Relaxed surfaces of Bi2Ag37 (P-3)

Miller indices refer to the conventional cell with roughly a = 10.6 Å, c = 7.2 Å. A slab's termination, or an adsorbate's site, needn't be the most stable one. Unless it was free, the lattice is the bulk crystal's, which may come from another functional.

A (0001) slab (74 Ag and 4 Bi atoms), relaxed in r2SCAN:
78
Lattice="10.6012 0 0 -5.3006 9.1809 0 0 0 26.4962" pbc="T T F"
Bi 0 6.121 6.895
Ag 0.836 3.235 7.339
Ag -2.063 3.955 7.324
Ag 2.907 5.417 7.324
Ag -2.917 6.84 7.339
Ag 2.081 8.287 7.339
Ag -0.844 8.99 7.324
Ag 1.618 0.477 7.37
Ag 9.379 1.163 7.37
Ag 6.524 1.889 7.364
Ag 3.674 2.586 7.364
Ag 5.703 4.706 7.364
Ag 4.905 7.541 7.37
Ag 1.197 4.967 9.645
Ag -1.597 5.661 9.645
Ag 0.4 7.734 9.645
Ag 0 0 9.718
Ag 7.747 0.7 9.7
Ag 4.875 1.338 9.654
Ag 2.033 2.122 9.7
Ag -0.8 2.806 9.683
Ag 7.005 3.553 9.654
Ag 4.022 4.29 9.654
Ag 6.122 6.359 9.7
Ag 3.271 7.086 9.683
Ag -2.471 8.471 9.683
Ag 6.141 0.14 12.044
Bi 5.301 3.06 12.036
Ag 2.351 3.793 12.044
Ag -0.439 4.436 11.992
Ag 7.41 5.248 12.044
Ag 1.678 6.582 11.992
Ag -1.239 7.343 11.992
Ag 3.188 0.898 12.064
Ag 0.411 1.637 12.052
Ag 8.23 2.312 12.064
Ag 4.484 5.971 12.064
Ag -4.088 8.007 12.052
Ag 3.677 8.718 12.052
Ag 1.623 0.463 14.444
Ag 9.389 1.174 14.444
Ag 0.817 3.21 14.433
Ag -2.929 6.869 14.433
Ag 4.89 7.544 14.444
Ag 2.112 8.283 14.433
Ag 6.54 1.838 14.504
Ag 3.622 2.599 14.504
Ag -2.109 3.933 14.452
Ag 5.74 4.745 14.504
Ag 2.949 5.388 14.452
Bi 0 6.121 14.46
Ag -0.84 9.041 14.452
Ag 0 0 16.778
Ag 7.772 0.71 16.814
Ag 2.03 2.095 16.814
Ag -0.821 2.822 16.796
Ag 1.278 4.891 16.842
Ag -1.704 5.628 16.842
Ag 6.1 6.375 16.814
Ag 3.267 7.059 16.796
Ag 0.426 7.843 16.842
Ag -2.446 8.481 16.796
Ag 4.9 1.447 16.851
Ag 6.898 3.52 16.851
Ag 4.104 4.214 16.851
Ag 0.396 1.64 19.127
Ag -0.403 4.475 19.132
Ag 1.627 6.595 19.132
Ag -1.224 7.292 19.132
Ag -4.078 8.018 19.127
Ag 3.683 8.704 19.127
Ag 6.144 0.191 19.172
Ag 3.22 0.894 19.158
Ag 8.217 2.341 19.158
Ag 2.394 3.764 19.172
Ag 7.364 5.226 19.172
Ag 4.465 5.946 19.158
Bi 5.301 3.06 19.601

A (0001) slab with S added as an adsorbate (74 Ag, 4 Bi and 1 S atoms), relaxed in r2SCAN with the first 39 atoms held:
79
Lattice="10.6012 0 0 -5.3006 9.1809 0 0 0 26.4962" pbc="T T F"
Bi 0 6.121 5.645
Ag 1.618 0.477 6.12
Ag 9.379 1.163 6.12
Ag 6.524 1.889 6.114
Ag 3.674 2.586 6.114
Ag 0.836 3.235 6.089
Ag -2.063 3.955 6.074
Ag 5.703 4.706 6.114
Ag 2.907 5.417 6.074
Ag -2.917 6.84 6.089
Ag 4.905 7.541 6.12
Ag 2.081 8.287 6.089
Ag -0.844 8.99 6.074
Ag 4.875 1.338 8.404
Ag -0.8 2.806 8.433
Ag 7.005 3.553 8.404
Ag 4.022 4.29 8.404
Ag 1.197 4.967 8.395
Ag -1.597 5.661 8.395
Ag 3.271 7.086 8.433
Ag 0.4 7.734 8.395
Ag -2.471 8.471 8.433
Ag 0 0 8.468
Ag 7.747 0.7 8.45
Ag 2.033 2.122 8.45
Ag 6.122 6.359 8.45
Ag -0.439 4.436 10.742
Ag 1.678 6.582 10.742
Ag -1.239 7.343 10.742
Ag 6.141 0.14 10.794
Ag 3.188 0.898 10.814
Ag 0.411 1.637 10.802
Ag 8.23 2.312 10.814
Bi 5.301 3.06 10.786
Ag 2.351 3.793 10.794
Ag 7.41 5.248 10.794
Ag 4.484 5.971 10.814
Ag -4.088 8.007 10.802
Ag 3.677 8.718 10.802
Ag 1.631 0.468 13.194
Ag 9.38 1.178 13.194
Ag 0.808 3.214 13.173
Ag -2.112 3.942 13.205
Ag 2.942 5.381 13.205
Bi 0 6.121 13.225
Ag -2.921 6.874 13.173
Ag 4.891 7.534 13.194
Ag 2.113 8.274 13.173
Ag -0.83 9.039 13.205
Ag 6.545 1.843 13.26
Ag 3.624 2.591 13.26
Ag 5.733 4.747 13.26
Ag 0 0 15.49
Ag 7.763 0.683 15.55
Ag 4.91 1.441 15.613
Ag 2.011 2.116 15.55
Ag -0.834 2.843 15.571
Ag 6.898 3.532 15.613
Ag 4.093 4.208 15.613
Ag 1.253 4.909 15.637
Ag -1.676 5.641 15.637
Ag 6.128 6.382 15.55
Ag 3.255 7.037 15.571
Ag 0.423 7.812 15.637
Ag -2.422 8.481 15.571
Ag 6.152 0.218 17.913
Ag 3.203 0.949 17.895
Ag 0.39 1.611 17.856
Ag 8.178 2.299 17.895
Ag 2.413 3.744 17.913
Ag 7.337 5.219 17.913
Ag 4.521 5.933 17.895
Ag -4.1 8.037 17.856
Ag 3.71 8.713 17.856
Ag -0.445 4.336 17.966
Ag 1.768 6.627 17.966
Ag -1.323 7.398 17.966
Bi 5.301 3.06 18.435
S 0 6.121 19.573

A (0001) slab with S added as an adsorbate (74 Ag, 4 Bi and 1 S atoms), relaxed in r2SCAN with the first 39 atoms held:
79
Lattice="10.6012 0 0 -5.3006 9.1809 0 0 0 26.4962" pbc="T T F"
Bi 0 6.121 5.645
Ag 1.618 0.477 6.12
Ag 9.379 1.163 6.12
Ag 6.524 1.889 6.114
Ag 3.674 2.586 6.114
Ag 0.836 3.235 6.089
Ag -2.063 3.955 6.074
Ag 5.703 4.706 6.114
Ag 2.907 5.417 6.074
Ag -2.917 6.84 6.089
Ag 4.905 7.541 6.12
Ag 2.081 8.287 6.089
Ag -0.844 8.99 6.074
Ag 4.875 1.338 8.404
Ag -0.8 2.806 8.433
Ag 7.005 3.553 8.404
Ag 4.022 4.29 8.404
Ag 1.197 4.967 8.395
Ag -1.597 5.661 8.395
Ag 3.271 7.086 8.433
Ag 0.4 7.734 8.395
Ag -2.471 8.471 8.433
Ag 0 0 8.468
Ag 7.747 0.7 8.45
Ag 2.033 2.122 8.45
Ag 6.122 6.359 8.45
Ag -0.439 4.436 10.742
Ag 1.678 6.582 10.742
Ag -1.239 7.343 10.742
Ag 6.141 0.14 10.794
Ag 3.188 0.898 10.814
Ag 0.411 1.637 10.802
Ag 8.23 2.312 10.814
Bi 5.301 3.06 10.786
Ag 2.351 3.793 10.794
Ag 7.41 5.248 10.794
Ag 4.484 5.971 10.814
Ag -4.088 8.007 10.802
Ag 3.677 8.718 10.802
Ag 1.629 0.47 13.191
Ag 9.39 1.173 13.19
Ag 6.552 1.84 13.243
Ag 3.619 2.598 13.249
Ag 0.813 3.217 13.19
Ag -2.11 3.944 13.186
Ag 2.94 5.378 13.222
Bi -0.002 6.133 13.223
Ag -2.93 6.86 13.182
Ag 4.884 7.547 13.193
Ag 2.112 8.278 13.169
Ag -0.835 9.039 13.205
Ag 5.728 4.742 13.262
Ag 0.013 0.02 15.511
Ag 7.773 0.696 15.534
Ag 6.079 6.387 15.547
Ag -2.435 8.47 15.537
Ag 4.912 1.441 15.575
Ag 2.04 2.115 15.578
Ag -0.819 2.838 15.552
Ag 6.896 3.526 15.591
Ag 4.087 4.202 15.642
Ag -1.693 5.609 15.614
Ag 3.249 7.052 15.567
Ag 0.443 7.805 15.631
Ag 1.278 4.892 15.66
Ag 3.697 8.732 17.847
Ag 6.139 0.235 17.891
Ag 3.24 0.882 17.878
Ag 0.388 1.616 17.864
Ag 8.18 2.321 17.863
Ag 7.306 5.245 17.901
Ag 4.489 5.958 17.912
Ag -1.249 7.305 17.895
Ag -4.079 8.029 17.863
Ag 2.464 3.684 18.027
Ag -0.538 4.442 17.952
Ag 1.658 6.709 17.991
Bi 5.328 3.048 18.402
S 1.137 4.979 19.635
